Relaxed surfaces of PtRhGe2 (P21/c)

Miller indices refer to the conventional cell with roughly a = 19.0 Å, b = 5.7 Å, c = 7.2 Å, beta = 101.9°. A slab's termination, or an adsorbate's site, needn't be the most stable one. Unless it was free, the lattice is the bulk crystal's, which may come from another functional.

A (100) slab (24 Ge, 12 Pt and 12 Rh atoms), relaxed in RPBE with the first 38 atoms held:
48
Lattice="5.7421 0 0 0 7.3208 0 0 0 32.0871" pbc="T T F"
Ge 3.927 3.405 5.934
Ge 4.686 7.065 5.934
Pt 5.735 1.904 6.985
Pt 2.878 5.564 6.985
Pt 2.928 1.229 7.189
Pt 5.686 4.889 7.189
Ge 1.816 3.384 7.985
Ge 1.055 7.045 7.985
Ge 4.681 1.53 9.188
Ge 3.932 5.19 9.188
Pt 2.888 0.017 10.084
Pt 5.725 3.677 10.084
Pt 2.853 3.075 10.431
Pt 0.018 6.736 10.431
Ge 1.104 1.532 11.404
Ge 1.767 5.192 11.404
Ge 4.655 3.35 12.461
Ge 3.958 7.01 12.461
Rh 2.87 1.813 13.25
Rh 0.001 5.473 13.25
Rh 5.73 1.273 13.581
Rh 2.883 4.934 13.581
Ge 1.115 3.372 14.391
Ge 1.756 7.032 14.391
Ge 3.954 1.277 15.485
Ge 4.659 4.937 15.485
Rh 2.869 3.396 16.293
Rh 0.002 7.056 16.293
Rh 5.74 2.837 16.562
Rh 2.873 6.497 16.562
Ge 1.788 1.296 17.37
Ge 1.083 4.956 17.37
Ge 3.986 2.861 18.464
Ge 4.627 6.521 18.464
Rh 0.012 1.299 19.274
Rh 2.859 4.959 19.274
Rh 2.872 0.76 19.604
Rh 5.742 4.42 19.604
Ge 1.749 2.872 20.338
Ge 1.122 6.533 20.338
Ge 4.666 1 21.543
Ge 3.947 4.66 21.543
Pt 0.056 3.137 22.428
Pt 2.815 6.797 22.428
Pt 2.873 2.493 22.559
Pt 5.74 6.154 22.559
Ge 1.032 0.994 23.576
Ge 1.839 4.654 23.576

A (100) slab (24 Ge, 12 Pt and 12 Rh atoms), relaxed in RPBE with the first 38 atoms held:
48
Lattice="5.7421 0 0 0 7.3208 0 0 0 32.0871" pbc="T T F"
Ge 1.027 1.013 5.985
Ge 1.844 4.674 5.985
Pt 2.883 2.509 6.977
Pt 5.73 6.169 6.977
Pt 0.056 3.153 7.137
Pt 2.815 6.814 7.137
Ge 4.659 1.021 8.038
Ge 3.954 4.681 8.038
Ge 1.784 2.883 9.193
Ge 1.087 6.543 9.193
Rh 2.872 0.76 9.983
Rh 5.742 4.42 9.983
Rh 0.012 1.299 10.313
Rh 2.859 4.959 10.313
Ge 3.986 2.861 11.123
Ge 4.627 6.521 11.123
Ge 1.788 1.296 12.217
Ge 1.083 4.956 12.217
Rh 5.74 2.837 13.025
Rh 2.873 6.497 13.025
Rh 2.869 3.396 13.294
Rh 0.002 7.056 13.294
Ge 3.954 1.277 14.102
Ge 4.659 4.937 14.102
Ge 1.115 3.372 15.196
Ge 1.756 7.032 15.196
Rh 5.73 1.273 16.006
Rh 2.883 4.934 16.006
Rh 2.87 1.813 16.337
Rh 0.001 5.473 16.337
Ge 4.655 3.35 17.126
Ge 3.958 7.01 17.126
Ge 1.104 1.532 18.183
Ge 1.767 5.192 18.183
Pt 2.853 3.075 19.156
Pt 0.018 6.736 19.156
Pt 2.888 0.017 19.503
Pt 5.725 3.677 19.503
Ge 4.638 1.554 20.343
Ge 3.975 5.215 20.343
Ge 1.823 3.399 21.591
Ge 1.048 7.059 21.591
Pt 2.923 1.241 22.379
Pt 5.691 4.902 22.379
Pt 5.724 1.916 22.549
Pt 2.89 5.576 22.549
Ge 3.93 3.421 23.622
Ge 4.683 7.082 23.622

A (100) slab with H added as an adsorbate (24 Ge, 1 H, 12 Pt and 12 Rh atoms), relaxed in RPBE with the first 38 atoms held:
49
Lattice="5.7421 0 0 0 7.3208 0 0 0 32.0871" pbc="T T F"
Ge 3.927 3.405 5.934
Ge 4.686 7.065 5.934
Pt 5.735 1.904 6.985
Pt 2.878 5.564 6.985
Pt 2.928 1.229 7.189
Pt 5.686 4.889 7.189
Ge 1.816 3.384 7.985
Ge 1.055 7.045 7.985
Ge 4.681 1.53 9.188
Ge 3.932 5.19 9.188
Pt 2.888 0.017 10.084
Pt 5.725 3.677 10.084
Pt 2.853 3.075 10.431
Pt 0.018 6.736 10.431
Ge 1.104 1.532 11.404
Ge 1.767 5.192 11.404
Ge 4.655 3.35 12.461
Ge 3.958 7.01 12.461
Rh 2.87 1.813 13.25
Rh 0.001 5.473 13.25
Rh 5.73 1.273 13.581
Rh 2.883 4.934 13.581
Ge 1.115 3.372 14.391
Ge 1.756 7.032 14.391
Ge 3.954 1.277 15.485
Ge 4.659 4.937 15.485
Rh 2.869 3.396 16.293
Rh 0.002 7.056 16.293
Rh 5.74 2.837 16.562
Rh 2.873 6.497 16.562
Ge 1.788 1.296 17.37
Ge 1.083 4.956 17.37
Ge 3.986 2.861 18.464
Ge 4.627 6.521 18.464
Rh 0.012 1.299 19.274
Rh 2.859 4.959 19.274
Rh 2.872 0.76 19.604
Rh 5.742 4.42 19.604
Ge 1.748 2.876 20.327
Ge 1.12 6.524 20.312
Ge 4.628 1.003 21.551
Ge 3.896 4.655 21.553
Pt 0.023 3.142 22.419
Pt 5.723 6.133 22.526
Pt 2.806 6.793 22.476
Pt 2.846 2.505 22.594
Ge 1.006 0.983 23.482
Ge 1.809 4.654 23.584
H 0.689 0.95 25.008

A (100) slab with H added as an adsorbate (24 Ge, 1 H, 12 Pt and 12 Rh atoms), relaxed in RPBE with the first 38 atoms held:
49
Lattice="5.7421 0 0 0 7.3208 0 0 0 32.0871" pbc="T T F"
Ge 1.027 1.013 5.985
Ge 1.844 4.674 5.985
Pt 2.883 2.509 6.977
Pt 5.73 6.169 6.977
Pt 0.056 3.153 7.137
Pt 2.815 6.814 7.137
Ge 4.659 1.021 8.038
Ge 3.954 4.681 8.038
Ge 1.784 2.883 9.193
Ge 1.087 6.543 9.193
Rh 2.872 0.76 9.983
Rh 5.742 4.42 9.983
Rh 0.012 1.299 10.313
Rh 2.859 4.959 10.313
Ge 3.986 2.861 11.123
Ge 4.627 6.521 11.123
Ge 1.788 1.296 12.217
Ge 1.083 4.956 12.217
Rh 5.74 2.837 13.025
Rh 2.873 6.497 13.025
Rh 2.869 3.396 13.294
Rh 0.002 7.056 13.294
Ge 3.954 1.277 14.102
Ge 4.659 4.937 14.102
Ge 1.115 3.372 15.196
Ge 1.756 7.032 15.196
Rh 5.73 1.273 16.006
Rh 2.883 4.934 16.006
Rh 2.87 1.813 16.337
Rh 0.001 5.473 16.337
Ge 4.655 3.35 17.126
Ge 3.958 7.01 17.126
Ge 1.104 1.532 18.183
Ge 1.767 5.192 18.183
Pt 2.853 3.075 19.156
Pt 0.018 6.736 19.156
Pt 2.888 0.017 19.503
Pt 5.725 3.677 19.503
Ge 4.634 1.565 20.329
Ge 3.97 5.206 20.341
Ge 1.863 3.401 21.571
Ge 1.116 7.072 21.572
Pt 5.729 4.924 22.379
Pt 2.942 1.276 22.459
Pt 0.011 1.922 22.531
Pt 2.899 5.54 22.581
Ge 4.704 7.059 23.502
Ge 3.968 3.422 23.636
H 5.099 7.056 25.011

A (100) slab with CO added as an adsorbate (1 C, 24 Ge, 1 O, 12 Pt and 12 Rh atoms), relaxed in RPBE with the first 38 atoms held:
50
Lattice="5.7421 0 0 0 7.3208 0 0 0 32.0871" pbc="T T F"
Ge 1.027 1.013 5.985
Ge 1.844 4.674 5.985
Pt 2.883 2.509 6.977
Pt 5.73 6.169 6.977
Pt 0.056 3.153 7.137
Pt 2.815 6.814 7.137
Ge 4.659 1.021 8.038
Ge 3.954 4.681 8.038
Ge 1.784 2.883 9.193
Ge 1.087 6.543 9.193
Rh 2.872 0.76 9.983
Rh 5.742 4.42 9.983
Rh 0.012 1.299 10.313
Rh 2.859 4.959 10.313
Ge 3.986 2.861 11.123
Ge 4.627 6.521 11.123
Ge 1.788 1.296 12.217
Ge 1.083 4.956 12.217
Rh 5.74 2.837 13.025
Rh 2.873 6.497 13.025
Rh 2.869 3.396 13.294
Rh 0.002 7.056 13.294
Ge 3.954 1.277 14.102
Ge 4.659 4.937 14.102
Ge 1.115 3.372 15.196
Ge 1.756 7.032 15.196
Rh 5.73 1.273 16.006
Rh 2.883 4.934 16.006
Rh 2.87 1.813 16.337
Rh 0.001 5.473 16.337
Ge 4.655 3.35 17.126
Ge 3.958 7.01 17.126
Ge 1.104 1.532 18.183
Ge 1.767 5.192 18.183
Pt 2.853 3.075 19.156
Pt 0.018 6.736 19.156
Pt 2.888 0.017 19.503
Pt 5.725 3.677 19.503
Ge 4.671 1.544 20.303
Ge 3.97 5.216 20.473
Ge 1.164 7.027 21.522
Ge 1.939 3.411 21.576
Pt 3.053 1.233 22.347
Pt 0.007 4.87 22.342
Pt 0.139 1.892 22.449
Pt 2.943 5.555 22.874
Ge 4.955 7.095 23.637
Ge 4.126 3.236 23.677
C 2.326 5.698 24.697
O 2.009 5.744 25.807

A (100) slab with CO added as an adsorbate (1 C, 24 Ge, 1 O, 12 Pt and 12 Rh atoms), relaxed in RPBE with the first 38 atoms held:
50
Lattice="5.7421 0 0 0 7.3208 0 0 0 32.0871" pbc="T T F"
Ge 3.927 3.405 5.934
Ge 4.686 7.065 5.934
Pt 5.735 1.904 6.985
Pt 2.878 5.564 6.985
Pt 2.928 1.229 7.189
Pt 5.686 4.889 7.189
Ge 1.816 3.384 7.985
Ge 1.055 7.045 7.985
Ge 4.681 1.53 9.188
Ge 3.932 5.19 9.188
Pt 2.888 0.017 10.084
Pt 5.725 3.677 10.084
Pt 2.853 3.075 10.431
Pt 0.018 6.736 10.431
Ge 1.104 1.532 11.404
Ge 1.767 5.192 11.404
Ge 4.655 3.35 12.461
Ge 3.958 7.01 12.461
Rh 2.87 1.813 13.25
Rh 0.001 5.473 13.25
Rh 5.73 1.273 13.581
Rh 2.883 4.934 13.581
Ge 1.115 3.372 14.391
Ge 1.756 7.032 14.391
Ge 3.954 1.277 15.485
Ge 4.659 4.937 15.485
Rh 2.869 3.396 16.293
Rh 0.002 7.056 16.293
Rh 5.74 2.837 16.562
Rh 2.873 6.497 16.562
Ge 1.788 1.296 17.37
Ge 1.083 4.956 17.37
Ge 3.986 2.861 18.464
Ge 4.627 6.521 18.464
Rh 0.012 1.299 19.274
Rh 2.859 4.959 19.274
Rh 2.872 0.76 19.604
Rh 5.742 4.42 19.604
Ge 1.108 6.535 20.313
Ge 1.78 2.867 20.465
Ge 4.595 0.988 21.493
Ge 3.876 4.581 21.521
Pt 0.04 3.115 22.383
Pt 2.725 6.755 22.38
Pt 5.622 6.126 22.48
Pt 2.864 2.441 22.904
Ge 0.807 0.921 23.628
Ge 1.685 4.734 23.584
C 3.432 2.219 24.742
O 3.742 2.176 25.854
